Relaxed crystal structures

LaNiIn4 (Cmcm), relaxed in r2SCAN+rVV10:
{"group": "Cmcm", "cell": {"a": 4.474, "b": 16.857, "c": 7.197}, "sites": [["La", "4c", 0, 0.3829, 0.25], ["Ni", "4c", 0, 0.7264, 0.25], ["In", "4a", 0, 0, 0], ["In", "4c", 0, 0.5765, 0.25], ["In", "8f", 0, 0.1896, 0.0494]]}

TbNiIn2 (Cmcm), relaxed in r2SCAN+rVV10:
{"group": "Cmcm", "cell": {"a": 4.304, "b": 10.392, "c": 7.262}, "sites": [["Tb", "4c", 0, 0.0681, 0.25], ["Ni", "4c", 0, 0.788, 0.25], ["In", "8f", 0, 0.3559, 0.0497]]}

K3In4Bi4 (Immm), relaxed in r2SCAN+rVV10:
{"group": "Immm", "cell": {"a": 5.642, "b": 7.944, "c": 16.83}, "sites": [["K", "2a", 0, 0, 0], ["K", "4j", 0.5, 0, 0.3822], ["In", "8l", 0, 0.3076, 0.3269], ["Bi", "4h", 0, 0.1933, 0.5], ["Bi", "4i", 0, 0, 0.2156]]}

K3In4Bi4 (C2/m), relaxed in r2SCAN+rVV10:
{"group": "C2/m", "cell": {"a": 11.819, "b": 4.762, "c": 14.213, "beta": 108}, "sites": [["K", "2a", 0, 0, 0], ["K", "4i", 0.3372, 0, 0.4112], ["In", "4i", 0.8031, 0, 0.2131], ["In", "4i", 0.5811, 0, 0.2639], ["Bi", "4i", 0.3436, 0, 0.1046], ["Bi", "4i", 0.041, 0, 0.3802]]}

LiRuIn2 (Fm-3m), relaxed in r2SCAN+rVV10:
{"group": "Fm-3m", "cell": {"a": 6.438}, "sites": [["Li", "4a", 0, 0, 0], ["Ru", "4b", 0.5, 0.5, 0.5], ["In", "8c", 0.25, 0.25, 0.25]]}

LiRuIn2 (Fm-3m), relaxed in PBEsol:
{"group": "Fm-3m", "cell": {"a": 6.425}, "sites": [["Li", "4a", 0, 0, 0], ["Ru", "4b", 0.5, 0.5, 0.5], ["In", "8c", 0.25, 0.25, 0.25]]}

Sc4MgIn3 (Pmma), relaxed in r2SCAN+rVV10:
{"group": "Pmma", "cell": {"a": 10.285, "b": 6.447, "c": 5.333}, "sites": [["Sc", "4g", 0, 0.2511, 0], ["Sc", "4k", 0.25, 0.2521, 0.3772], ["Mg", "2c", 0, 0, 0.5], ["In", "2d", 0, 0.5, 0.5], ["In", "2e", 0.25, 0, 0.8687], ["In", "2f", 0.25, 0.5, 0.8739]]}

Sc4MgIn3 (I4/mmm), relaxed in r2SCAN+rVV10:
{"group": "I4/mmm", "cell": {"a": 6.421, "c": 8.585}, "sites": [["Sc", "8f", 0.25, 0.25, 0.25], ["Mg", "2a", 0, 0, 0], ["In", "2b", 0, 0, 0.5], ["In", "4c", 0, 0.5, 0]]}

Sc4MgIn3 (I4/mmm), no spin, relaxed in r2SCAN+rVV10:
{"group": "I4/mmm", "cell": {"a": 6.47, "c": 8.455}, "sites": [["Sc", "8f", 0.25, 0.25, 0.25], ["Mg", "2a", 0, 0, 0], ["In", "2b", 0, 0, 0.5], ["In", "4c", 0, 0.5, 0]]}
